Relaxed structures from a DFT study of CH3CH adsorbed on Al-terminated RuAl(100)

They can include metastable forms and reference structures, such as a clean host or a free molecule. Learned potentials proposed many of the starting structures, and made any amorphous part.

A slab (Al48C2H4Ru36), relaxed in rev-vdW-DF2 with the first 48 atoms held:
90
Lattice="10.7907 0 0 -4.1503 9.9606 0 0 0 25" pbc="T T F"
Al 0 0 6
Al 4.15 0.83 6
Al 8.3 1.66 6
Al 1.66 2.49 6
Al 5.81 3.32 6
Al -0.83 4.15 6
Al 3.32 4.98 6
Al 7.471 5.81 6
Al 0.83 6.64 6
Al 4.98 7.471 6
Al -1.66 8.3 6
Al 2.49 9.131 6
Ru 2.075 0.415 7.496
Ru 6.225 1.245 7.496
Ru -0.415 2.075 7.496
Ru 3.735 2.905 7.496
Ru 7.886 3.735 7.496
Ru 1.245 4.565 7.496
Ru 5.395 5.395 7.496
Ru -1.245 6.225 7.496
Ru 2.905 7.056 7.496
Ru 7.055 7.886 7.496
Ru 0.415 8.716 7.496
Ru 4.565 9.546 7.496
Al 0 0 8.993
Al 4.15 0.83 8.993
Al 8.3 1.66 8.993
Al 1.66 2.49 8.993
Al 5.81 3.32 8.993
Al -0.83 4.15 8.993
Al 3.32 4.98 8.993
Al 7.471 5.81 8.993
Al 0.83 6.64 8.993
Al 4.98 7.471 8.993
Al -1.66 8.3 8.993
Al 2.49 9.131 8.993
Ru 2.075 0.415 10.489
Ru 6.225 1.245 10.489
Ru -0.415 2.075 10.489
Ru 3.735 2.905 10.489
Ru 7.886 3.735 10.489
Ru 1.245 4.565 10.489
Ru 5.395 5.395 10.489
Ru -1.245 6.225 10.489
Ru 2.905 7.056 10.489
Ru 7.055 7.886 10.489
Ru 0.415 8.716 10.489
Ru 4.565 9.546 10.489
Al 10.789 0.002 11.966
Al 4.166 0.805 11.962
Al 8.29 1.669 11.983
Al 1.632 2.495 11.962
Al 5.839 3.302 11.985
Al -0.832 4.15 11.99
Al 3.293 4.999 11.985
Al 7.498 5.805 11.963
Al 0.843 6.634 11.983
Al 4.965 7.493 11.963
Al -1.658 8.299 11.966
Al 2.49 9.129 11.99
Ru 3.732 2.899 13.407
Ru 5.399 5.4 13.408
Ru 2.074 0.414 13.526
Ru -0.42 2.075 13.527
Ru -1.24 6.226 13.525
Ru 7.056 7.887 13.525
Ru 0.417 8.71 13.528
Ru 4.564 9.55 13.524
Ru 6.213 1.278 13.584
Ru 7.846 3.735 13.594
Ru 1.28 4.566 13.583
Ru 2.921 7.019 13.594
Al 10.783 0.004 14.793
Al 4.139 0.856 14.778
Al 8.301 1.657 14.821
Al 1.689 2.49 14.777
Al -0.83 4.151 14.793
Al 7.444 5.815 14.779
Al 0.828 6.639 14.821
Al 4.995 7.448 14.78
Al -1.653 8.296 14.794
Al 2.491 9.131 14.793
Al 5.694 3.39 15.028
Al 3.428 4.899 15.026
C 4.563 4.149 16.553
H 4.008 3.317 17.034
H 5.726 5.913 17.143
C 5.173 5.067 17.608
H 5.9 4.554 18.264
H 4.416 5.527 18.268

A slab (Al48C2H4Ru36), relaxed in rev-vdW-DF2 with the first 48 atoms held:
90
Lattice="10.7907 0 0 -4.1503 9.9606 0 0 0 25" pbc="T T F"
Al 0 0 6
Al 4.15 0.83 6
Al 8.3 1.66 6
Al 1.66 2.49 6
Al 5.81 3.32 6
Al -0.83 4.15 6
Al 3.32 4.98 6
Al 7.471 5.81 6
Al 0.83 6.64 6
Al 4.98 7.471 6
Al -1.66 8.3 6
Al 2.49 9.131 6
Ru 2.075 0.415 7.496
Ru 6.225 1.245 7.496
Ru -0.415 2.075 7.496
Ru 3.735 2.905 7.496
Ru 7.886 3.735 7.496
Ru 1.245 4.565 7.496
Ru 5.395 5.395 7.496
Ru -1.245 6.225 7.496
Ru 2.905 7.056 7.496
Ru 7.055 7.886 7.496
Ru 0.415 8.716 7.496
Ru 4.565 9.546 7.496
Al 0 0 8.993
Al 4.15 0.83 8.993
Al 8.3 1.66 8.993
Al 1.66 2.49 8.993
Al 5.81 3.32 8.993
Al -0.83 4.15 8.993
Al 3.32 4.98 8.993
Al 7.471 5.81 8.993
Al 0.83 6.64 8.993
Al 4.98 7.471 8.993
Al -1.66 8.3 8.993
Al 2.49 9.131 8.993
Ru 2.075 0.415 10.489
Ru 6.225 1.245 10.489
Ru -0.415 2.075 10.489
Ru 3.735 2.905 10.489
Ru 7.886 3.735 10.489
Ru 1.245 4.565 10.489
Ru 5.395 5.395 10.489
Ru -1.245 6.225 10.489
Ru 2.905 7.056 10.489
Ru 7.055 7.886 10.489
Ru 0.415 8.716 10.489
Ru 4.565 9.546 10.489
Al 4.157 0.838 11.982
Al 8.303 1.636 11.963
Al 1.677 2.492 11.978
Al 5.797 3.299 11.981
Al -0.806 4.157 11.963
Al 3.296 4.975 11.962
Al 7.485 5.831 11.981
Al 0.812 6.639 11.98
Al 4.976 7.495 11.962
Al -1.664 8.291 11.982
Al 2.485 9.148 11.98
Al 6.645 9.945 11.978
Ru 7.894 3.73 13.415
Ru 5.387 5.401 13.415
Ru 2.079 0.412 13.529
Ru -0.404 2.067 13.533
Ru 1.246 4.566 13.528
Ru 2.893 7.064 13.537
Ru 0.411 8.718 13.533
Ru 4.565 9.545 13.528
Ru 6.228 1.293 13.583
Ru 3.775 2.923 13.573
Ru -1.288 6.204 13.584
Ru 7.054 7.842 13.573
Al 4.152 0.835 14.811
Al 8.31 1.685 14.783
Al 1.684 2.499 14.792
Al -0.849 4.132 14.783
Al 3.344 4.994 14.781
Al 0.806 6.631 14.795
Al 4.977 7.443 14.78
Al -1.665 8.297 14.811
Al 2.49 9.157 14.795
Al 6.642 9.936 14.792
Al 5.881 3.437 15.028
Al 7.39 5.7 15.028
C 6.64 4.565 16.557
H 5.81 5.119 17.04
H 8.398 3.393 17.143
C 7.559 3.953 17.61
H 7.041 3.231 18.268
H 8.027 4.708 18.268

A slab (Al48C2H4Ru36), relaxed in rev-vdW-DF2 with the first 48 atoms held:
90
Lattice="10.7907 0 0 -4.1503 9.9606 0 0 0 25" pbc="T T F"
Al 0 0 6
Al 4.15 0.83 6
Al 8.3 1.66 6
Al 1.66 2.49 6
Al 5.81 3.32 6
Al -0.83 4.15 6
Al 3.32 4.98 6
Al 7.471 5.81 6
Al 0.83 6.64 6
Al 4.98 7.471 6
Al -1.66 8.3 6
Al 2.49 9.131 6
Ru 2.075 0.415 7.496
Ru 6.225 1.245 7.496
Ru -0.415 2.075 7.496
Ru 3.735 2.905 7.496
Ru 7.886 3.735 7.496
Ru 1.245 4.565 7.496
Ru 5.395 5.395 7.496
Ru -1.245 6.225 7.496
Ru 2.905 7.056 7.496
Ru 7.055 7.886 7.496
Ru 0.415 8.716 7.496
Ru 4.565 9.546 7.496
Al 0 0 8.993
Al 4.15 0.83 8.993
Al 8.3 1.66 8.993
Al 1.66 2.49 8.993
Al 5.81 3.32 8.993
Al -0.83 4.15 8.993
Al 3.32 4.98 8.993
Al 7.471 5.81 8.993
Al 0.83 6.64 8.993
Al 4.98 7.471 8.993
Al -1.66 8.3 8.993
Al 2.49 9.131 8.993
Ru 2.075 0.415 10.489
Ru 6.225 1.245 10.489
Ru -0.415 2.075 10.489
Ru 3.735 2.905 10.489
Ru 7.886 3.735 10.489
Ru 1.245 4.565 10.489
Ru 5.395 5.395 10.489
Ru -1.245 6.225 10.489
Ru 2.905 7.056 10.489
Ru 7.055 7.886 10.489
Ru 0.415 8.716 10.489
Ru 4.565 9.546 10.489
Al 0.012 0.006 11.986
Al 4.156 0.827 11.965
Al 8.302 1.673 11.987
Al 1.634 2.485 11.976
Al 5.821 3.319 11.964
Al -0.825 4.124 11.976
Al 3.318 4.981 11.96
Al 7.465 5.814 11.966
Al 0.831 6.638 11.96
Al 4.987 7.46 11.959
Al -1.665 8.31 11.963
Al 2.478 9.133 11.959
Ru 4.562 9.54 13.439
Ru 2.072 0.418 13.54
Ru 3.754 2.911 13.49
Ru 7.89 3.733 13.54
Ru 1.241 4.56 13.548
Ru 5.394 5.401 13.527
Ru -1.246 6.245 13.49
Ru 2.9 7.048 13.506
Ru 0.42 8.717 13.527
Ru 6.23 1.246 13.552
Ru -0.45 2.023 13.642
Ru 7.055 7.89 13.552
Al 4.146 0.833 14.784
Al 1.724 2.498 14.763
Al 5.809 3.332 14.792
Al -0.847 4.212 14.764
Al 3.327 4.981 14.785
Al 7.475 5.807 14.783
Al 0.828 6.647 14.785
Al 4.961 7.503 14.773
Al -1.648 8.303 14.792
Al 2.527 9.125 14.773
Al 8.236 1.67 14.912
Al -4.117 9.907 14.908
C 9.885 1.348 16.079
H 9.335 0.486 16.521
C -0.31 2.245 17.147
H 0.802 2.323 17.094
H -0.672 3.299 17.091
H -0.544 1.897 18.167
